Relaxed structures: P-43m Cu3TaSe4(100) on I-4 Cu2ZnSnS4(001)

2 cells of Cu3TaSe4(100) on 2 of Cu2ZnSnS4(001), with [011] along [110]; the film is strained by −4.0% and −4.0% in the plane and +2.3% along its normal. The learned potential PET-MAD placed the film on the substrate, for up to three pairs of terminations. DFT then relaxed up to 6 Å on each side of the interface, with the rest of the substrate held and the rest of the film rigid, and the same atoms of each slab alone.

The interface (44 Cu, 40 S, 32 Se, 10 Sn, 8 Ta and 10 Zn atoms), relaxed in r2SCAN+rVV10:
144
Lattice="5.3958 5.3958 0 -5.3958 5.3958 0 0 0 64" pbc="T T F"
Cu 2.668 2.717 7.51
Zn 0.033 10.752 7.682
S -1.291 3.991 8.07
S 1.276 6.786 8.065
S 1.306 1.464 8.465
S -1.312 9.31 8.461
Sn 2.458 5.595 9.648
Cu -0.228 2.874 9.682
Sn -2.445 5.202 9.657
Cu 0.237 7.917 9.679
S 1.303 9.428 11.049
S -1.304 1.371 11.053
S 1.247 4.002 11.051
S -1.238 6.794 11.057
Zn 2.698 2.699 12.331
Cu 5.391 5.397 12.343
Zn -2.701 2.701 12.36
Cu 0.001 5.392 12.374
S -1.393 4.125 13.65
S 4.003 4.125 13.65
S -4.003 6.666 13.65
S 1.393 6.666 13.65
Sn 0 2.698 15.043
Cu -2.698 5.396 15.043
Cu 2.698 5.396 15.043
Sn 0 8.094 15.043
S -3.968 4.091 16.435
S 1.427 4.091 16.435
S -1.427 6.701 16.435
S 3.968 6.701 16.435
Zn 0 0 17.735
Cu -2.698 2.698 17.735
Cu 2.698 2.698 17.735
Zn 0 5.396 17.735
S 1.305 1.427 19.035
S -1.305 3.968 19.035
S 1.305 6.823 19.035
S -1.305 9.364 19.035
Cu 0 2.698 20.427
Sn -2.698 5.396 20.427
Sn 2.698 5.396 20.427
Cu 0 8.094 20.427
S -1.27 1.393 21.819
S 1.27 4.003 21.819
S -1.27 6.789 21.819
S 1.27 9.399 21.819
Cu 0 0 23.119
Zn -2.698 2.698 23.119
Zn 2.698 2.698 23.119
Cu 0 5.396 23.119
S -1.393 4.125 24.419
S 4.003 4.125 24.419
S -4.003 6.666 24.419
S 1.393 6.666 24.419
Sn 0 2.698 25.811
Cu -2.698 5.396 25.811
Cu 2.698 5.396 25.811
Sn 0 8.094 25.811
S -3.968 4.091 27.204
S 1.427 4.091 27.204
S -1.427 6.701 27.204
S 3.968 6.701 27.204
Zn 0 0 28.502
Cu -2.698 2.698 28.503
Cu 2.698 2.698 28.497
Zn 0 5.396 28.514
S 1.295 1.442 29.794
S -1.317 3.968 29.811
S 1.317 6.824 29.811
S -1.296 9.35 29.794
Cu -0.054 2.661 31.193
Sn -2.714 5.413 31.195
Sn 2.714 5.38 31.196
Cu 0.053 8.131 31.193
S -1.216 1.294 32.615
S 1.32 3.908 32.557
S -1.322 6.885 32.557
S 1.214 9.5 32.614
Zn -2.699 2.699 33.541
Cu 0 5.397 33.451
Cu 2.697 2.698 33.894
Se 1.306 1.308 35.278
Se -1.316 4.075 35.272
Se 4.085 4.09 35.278
Se 1.312 6.719 35.271
Cu -0.005 2.681 36.734
Ta 2.696 2.699 36.737
Cu -2.711 5.393 36.729
Cu 2.706 5.401 36.729
Cu 0.001 8.112 36.735
Ta 2.696 8.095 36.767
Se -4.092 4.095 38.208
Se 1.298 4.096 38.19
Se -1.303 6.698 38.191
Se 4.087 6.699 38.208
Cu 2.695 2.7 39.593
Cu 2.695 8.095 39.598
Se -1.321 4.091 41.002
Se 4.075 4.091 41.002
Se -4.084 6.704 41
Se 1.312 6.704 41
Cu -0.002 2.699 42.457
Ta 2.696 2.697 42.463
Cu -2.707 5.396 42.474
Cu 2.689 5.396 42.474
Cu -0.002 8.095 42.457
Ta 2.696 8.093 42.463
Se -1.312 1.314 43.927
Se 1.301 4.08 43.925
Se -1.312 6.71 43.927
Se 1.301 9.475 43.925
Cu 2.692 2.699 45.337
Cu 2.692 8.095 45.337
Se -1.321 4.091 46.749
Se 4.075 4.091 46.749
Se -4.084 6.704 46.748
Se 1.312 6.704 46.748
Cu -0.002 2.699 48.205
Ta 2.696 2.697 48.211
Cu -2.707 5.396 48.222
Cu 2.689 5.396 48.222
Cu -0.002 8.095 48.205
Ta 2.696 8.093 48.211
Se -1.312 1.314 49.675
Se 1.301 4.08 49.673
Se -1.312 6.71 49.675
Se 1.301 9.475 49.673
Cu 2.692 2.699 51.085
Cu 2.692 8.095 51.085
Se -1.304 4.095 52.445
Se 1.302 6.696 52.449
Se 4.074 4.08 52.521
Se -4.078 6.71 52.524
Ta -2.695 2.695 53.879
Cu 0.004 2.763 53.941
Cu -2.635 5.395 53.949
Cu 2.63 5.392 53.95
Cu 0 8.034 53.941
Ta -2.695 8.09 54.018
Se 1.324 4.066 55.447
Se -1.318 6.714 55.443
Se 4.113 6.675 55.378
Se 1.283 9.505 55.375
Cu 2.685 8.078 56.499

The strained slab of P-43m Cu3TaSe4(100) alone (24 Cu, 32 Se and 8 Ta atoms), relaxed in r2SCAN+rVV10:
64
Lattice="5.3958 5.3958 0 -5.3958 5.3958 0 0 0 35.84" pbc="T T F"
Cu 2.682 2.708 6.764
Se -1.322 4.079 7.813
Se 1.317 6.72 7.808
Se 1.279 1.286 7.888
Se 4.105 4.115 7.885
Ta -2.701 2.7 9.233
Cu -0.005 2.766 9.317
Cu -2.637 5.395 9.316
Cu 2.618 5.399 9.315
Cu -0.002 8.028 9.312
Ta 2.694 2.701 9.386
Se 4.073 6.71 10.728
Se 1.31 9.475 10.73
Se 1.296 4.092 10.821
Se -1.307 6.7 10.818
Cu -2.699 2.702 12.152
Cu 2.697 2.702 12.203
Se -1.317 4.091 13.579
Se 4.079 4.091 13.579
Se -4.081 6.705 13.577
Se 1.315 6.705 13.577
Ta -2.697 2.698 15.04
Cu 0.001 2.699 15.034
Ta -2.697 8.093 15.04
Cu 0.001 8.095 15.034
Cu -2.704 5.396 15.051
Cu 2.692 5.396 15.051
Se -1.309 1.315 16.504
Se 1.305 4.08 16.503
Se -1.309 6.71 16.504
Se 1.305 9.476 16.503
Cu 2.695 2.7 17.914
Cu 2.695 8.095 17.914
Se -1.317 4.091 19.327
Se 4.079 4.091 19.327
Se -4.081 6.705 19.325
Se 1.315 6.705 19.325
Ta -2.697 2.698 20.788
Cu 0.001 2.699 20.782
Cu -2.704 5.396 20.799
Cu 2.692 5.396 20.799
Ta -2.697 8.093 20.788
Cu 0.001 8.095 20.782
Se -1.309 1.315 22.252
Se 1.305 4.08 22.251
Se -1.309 6.71 22.252
Se 1.305 9.476 22.251
Cu 2.695 2.7 23.662
Cu 2.695 8.095 23.662
Se -1.301 4.095 25.022
Se 1.305 6.696 25.026
Se 4.078 4.08 25.098
Se -4.075 6.71 25.101
Ta -2.691 2.696 26.456
Cu 0.008 2.763 26.518
Cu -2.631 5.395 26.526
Cu 2.634 5.392 26.527
Cu 0.003 8.035 26.518
Ta -2.692 8.091 26.596
Se -1.28 1.28 27.955
Se -4.109 4.11 27.953
Se 1.327 4.066 28.024
Se -1.314 6.715 28.02
Cu 2.689 8.078 29.076

The interface (44 Cu, 40 S, 32 Se, 10 Sn, 8 Ta and 10 Zn atoms), relaxed in r2SCAN+rVV10:
144
Lattice="5.3958 5.3958 0 -5.3958 5.3958 0 0 0 64" pbc="T T F"
Sn -2.011 4.812 7.277
Cu -0.123 2.827 8.195
S 1.45 4.235 8.395
S 3.944 6.588 8.396
S -4.053 4.078 8.496
S -1.204 6.821 8.478
Zn 2.673 2.724 9.567
Cu 0.039 0.102 9.667
Cu -0.026 5.345 9.729
Zn 2.616 7.963 9.651
S 4.023 4.155 11.012
S -1.45 4.073 11.082
S 1.371 6.588 11.101
S -3.949 6.685 11.067
Sn 0.007 2.693 12.409
Cu 2.738 5.356 12.444
Sn -0.009 8.102 12.392
Cu -2.689 5.389 12.451
S -3.968 4.091 13.842
S 1.427 4.091 13.842
S -1.427 6.701 13.842
S 3.968 6.701 13.842
Zn 0 0 15.142
Cu -2.698 2.698 15.142
Cu 2.698 2.698 15.142
Zn 0 5.396 15.142
S 1.305 1.427 16.442
S -1.305 3.968 16.442
S 1.305 6.823 16.442
S -1.305 9.364 16.442
Cu 0 2.698 17.835
Sn -2.698 5.396 17.835
Sn 2.698 5.396 17.835
Cu 0 8.094 17.835
S -1.27 1.393 19.227
S 1.27 4.003 19.227
S -1.27 6.789 19.227
S 1.27 9.399 19.227
Cu 0 0 20.527
Zn -2.698 2.698 20.527
Zn 2.698 2.698 20.527
Cu 0 5.396 20.527
S -1.393 4.125 21.827
S 4.003 4.125 21.827
S -4.003 6.666 21.827
S 1.393 6.666 21.827
Sn 0 2.698 23.219
Cu -2.698 5.396 23.219
Cu 2.698 5.396 23.219
Sn 0 8.094 23.219
S -3.968 4.091 24.611
S 1.427 4.091 24.611
S -1.427 6.701 24.611
S 3.968 6.701 24.611
Zn 0 0 25.911
Cu -2.698 2.698 25.911
Cu 2.698 2.698 25.911
Zn 0 5.396 25.911
S 1.305 1.427 27.211
S -1.305 3.968 27.211
S 1.305 6.823 27.211
S -1.305 9.364 27.211
Cu 0.006 2.703 28.596
Sn -2.663 5.429 28.611
Sn 2.691 5.384 28.618
Cu -0.074 8.019 28.593
S 1.154 9.476 29.871
S -1.343 1.484 29.974
S 1.31 3.937 30.009
S -1.206 6.716 30.081
Cu 5.329 5.414 31.285
Zn 2.455 8.239 31.257
Cu 0.261 5.422 31.429
Zn -2.603 8.13 31.406
S -1.317 4.031 32.557
S -3.9 6.599 32.664
S 1.245 6.956 32.733
S -1.152 9.315 32.703
Cu 2.632 5.342 32.988
Sn -0.874 1.676 33.189
Cu -2.564 5.29 34.025
Se 1.721 4.29 35.352
Se -1.144 6.797 35.356
Se -3.878 4.01 35.589
Se -0.867 1.61 35.855
Cu 0.265 5.508 36.822
Cu -2.476 8.189 36.802
Ta -2.442 5.479 36.944
Ta 2.968 5.497 37.025
Cu -2.503 2.8 37.129
Cu -5.115 5.348 37.143
Se -1.005 4.152 38.422
Se -3.792 6.892 38.423
Se 1.5 6.823 38.464
Se -1.134 9.387 38.456
Cu -2.433 5.486 39.832
Cu 2.938 5.46 39.852
Se -1.064 1.468 41.248
Se -3.828 4.081 41.247
Se 1.568 4.081 41.247
Se -1.064 6.864 41.248
Cu -2.451 2.772 42.721
Cu -5.142 5.471 42.703
Ta -2.443 5.47 42.71
Cu 0.254 5.471 42.703
Ta 2.952 5.47 42.71
Cu -2.451 8.168 42.721
Se -1.056 4.087 44.174
Se -3.838 6.852 44.172
Se 1.558 6.852 44.172
Se -1.056 9.483 44.174
Cu -2.447 5.472 45.584
Cu 2.948 5.472 45.584
Se -1.064 1.468 46.996
Se -3.828 4.081 46.995
Se 1.568 4.081 46.995
Se -1.064 6.864 46.996
Cu -2.451 2.772 48.468
Cu -5.142 5.471 48.451
Ta -2.443 5.47 48.458
Cu 0.254 5.471 48.451
Ta 2.952 5.47 48.458
Cu -2.451 8.168 48.468
Se -1.056 4.087 49.922
Se -3.838 6.852 49.92
Se 1.558 6.852 49.92
Se -1.056 9.483 49.922
Cu -2.447 5.472 51.332
Cu 2.948 5.472 51.332
Se -3.838 4.072 52.695
Se -1.048 6.867 52.691
Se -1.065 1.456 52.768
Se 1.574 4.086 52.771
Ta -2.438 5.468 54.126
Cu -2.509 2.768 54.197
Cu -5.14 5.411 54.188
Cu 0.261 5.535 54.188
Cu -2.378 8.168 54.196
Ta 2.957 5.467 54.265
Se -1.027 4.052 55.625
Se -3.856 6.882 55.622
Se 1.58 6.838 55.694
Se -1.061 9.487 55.69
Cu -2.454 5.455 56.746
